Relaxed structures from a DFT study of interstitial O in amorphous Ga2O3

They can include metastable forms and reference structures, such as a clean host or a free molecule. Learned potentials proposed many of the starting structures, and made any amorphous part.

A periodic cell (Ga72O109, charge -2), relaxed in HSE06:
181
Lattice="12.9476 0 0 0 12.9476 0 0 0 12.9476" pbc="T T T"
Ga 2.11 1.054 0.062
Ga 6.43 5.909 0.345
O 12.226 5.999 0.301
O 2.679 7.038 0.277
Ga 2.076 8.772 0.266
O 10.445 0.458 0.392
O 5.976 11.493 0.404
Ga 9.256 4.892 0.5
O 4.254 9.556 0.464
Ga 12.19 10.08 0.515
O 0.381 0.886 0.765
Ga 6.233 9.596 0.817
O 7.538 4.551 0.926
O 8.233 9.503 0.939
Ga 6.941 2.618 1.044
O 0.176 3.593 1.017
O 10.425 3.625 1.099
O 3.54 3.857 1.077
Ga 3.319 11.053 1.141
O 5.537 1.279 1.324
O 9.484 6.538 1.392
O 6.588 7.451 1.368
Ga 10.032 1.879 1.502
Ga 3.528 5.708 1.457
O 10.95 8.774 1.494
Ga 11.295 6.977 1.554
O 1.939 9.945 1.736
O 2.676 1.482 1.804
Ga 8.32 7.874 1.929
Ga 5.65 12.524 1.923
Ga 4.258 2.467 2.116
O 8.34 1.922 2.263
Ga 0.166 1.957 2.274
O 11.982 10.907 2.256
Ga 0.365 4.844 2.35
O 5.916 3.359 2.556
O 2.04 5.595 2.618
O 5.909 9.656 2.645
O 3.925 12.06 2.571
O 4.926 6.025 2.717
O 11.327 1.549 2.807
O 12.158 6.205 3.005
Ga 5.247 7.912 3.048
Ga 10.644 9.804 3.035
O 3.401 8.049 3.095
O 6.998 12.201 3.106
O 0.876 0.529 3.386
Ga 2.778 0.477 3.475
Ga 12.907 11.901 3.504
Ga 7.826 0.806 3.585
O 0.309 3.381 3.552
Ga 6.083 4.839 3.577
O 8.044 8.356 3.651
Ga 2.264 9.439 3.658
O 9.198 10.766 3.726
Ga 7.3 10.213 3.85
O 4.024 1.888 3.884
Ga 2.429 6.693 4.05
O 7.661 5.575 4.164
O 1.135 8.019 4.199
O 10.993 8.495 4.246
O 1.34 10.927 4.243
Ga 10.732 1.948 4.509
O 10.007 3.589 4.474
Ga 12.453 7.29 4.558
O 9.375 0.661 4.654
O 11.59 12.037 4.796
O 5.603 7.787 4.857
O 6.931 1.642 4.982
Ga 5.261 2.461 5.114
O 5.395 4.282 5.198
Ga 0.226 3.642 5.332
Ga 8.947 4.75 5.29
Ga 7.424 7.219 5.273
O 3.341 9.818 5.286
Ga 9.774 11.66 5.271
O 2.728 0.108 5.382
O 0.651 5.538 5.415
O 6.257 10.471 5.356
O 3.271 5.961 5.451
O 12.047 1.63 5.875
O 9.42 6.521 5.884
Ga 2.307 11.277 5.889
Ga 10.143 8.357 5.993
Ga 4.889 9.105 6.102
O 1.816 3.178 6.171
O 8.13 8.692 6.205
O 8.194 12.219 6.249
Ga 8.236 1.108 6.324
O 11.891 7.445 6.312
Ga 4.943 5.86 6.401
O 10.325 10.179 6.378
Ga 12.164 12.726 6.431
Ga 2.606 1.551 6.563
O 4.427 1.912 6.673
O 11.953 4.07 6.653
Ga 2.189 5.041 6.675
O 6.674 6.354 6.781
O 0.712 11.807 6.878
Ga 6.815 11.237 6.998
O 9.609 2.02 7.13
O 8.595 4.465 7.107
Ga 12.366 5.87 7.142
O 4.358 7.582 7.316
Ga 11.304 2.605 7.515
O 10.737 12.518 7.519
O 3.784 4.771 7.611
O 7.203 1.883 7.688
O 5.566 9.938 7.715
O 3.014 11.113 7.72
Ga 9.277 6.107 7.769
Ga 5.523 1.385 8.043
Ga 7.809 8.823 8
Ga 10.006 10.947 8.037
O 5.674 12.506 7.985
O 1.034 5.69 8.056
O 1.883 0.972 8.184
O 9.54 8.059 8.249
Ga 8.546 3.08 8.349
O 8.172 10.612 8.34
O 11.033 5.858 8.398
Ga 1.656 12.081 8.498
Ga 4.545 11.231 8.761
O 12.221 1.763 8.91
Ga 5.111 7.228 8.915
O 10.256 3.398 9.196
Ga 3.938 4.04 9.263
O 6.779 7.981 9.274
O 4.588 2.259 9.4
O 1.871 3.466 9.42
O 5.486 5.446 9.407
O 8.768 5.836 9.547
O 10.968 10.173 9.451
Ga 1.003 1.865 9.617
Ga 0.988 5.039 9.811
O 0.684 11.333 9.842
O 7.425 3.397 9.861
Ga 10.383 8.449 9.861
O 3.231 12.396 10.017
Ga 7.156 5.181 10.105
Ga 10.633 5.215 10.112
Ga 10.747 1.839 10.17
O 8.955 1.24 10.383
O 4.213 7.741 10.536
O 5.223 10.782 10.479
Ga 4.14 0.917 10.683
O 11.414 7.249 10.68
Ga 11.907 11.2 10.725
O 12.41 4.727 10.77
O 5.984 0.544 10.915
O 1.46 6.503 10.889
O 11.143 12.88 10.881
O 3.459 4.666 10.956
Ga 7.338 7.957 11.014
Ga 7.179 2.078 11.13
O 8.956 8.755 11.053
O 1.026 0.895 11.204
Ga 1.817 11.49 11.349
Ga 3.29 6.454 11.53
Ga 4.413 9.392 11.471
O 2.525 9.732 11.599
Ga 6.39 11.802 11.557
O 11.6 2.349 11.741
O 7.239 6.247 11.66
O 10.098 4.81 11.844
Ga 12.836 7.009 11.798
O 8.248 11.638 11.759
Ga 9.237 0.295 11.958
O 3.412 1.958 11.984
O 6.279 9.05 11.983
O 6.004 3.174 12.237
O 10.845 10.364 12.2
Ga 12.224 0.649 12.292
Ga 4.248 3.659 12.322
O 0.116 11.388 12.316
Ga 9.082 10.065 12.36
Ga 11.796 4.024 12.595
O 8.018 1.637 12.711
O 4.71 5.717 12.838
O 2.8 12.246 12.784
O 0.25 8.567 12.852
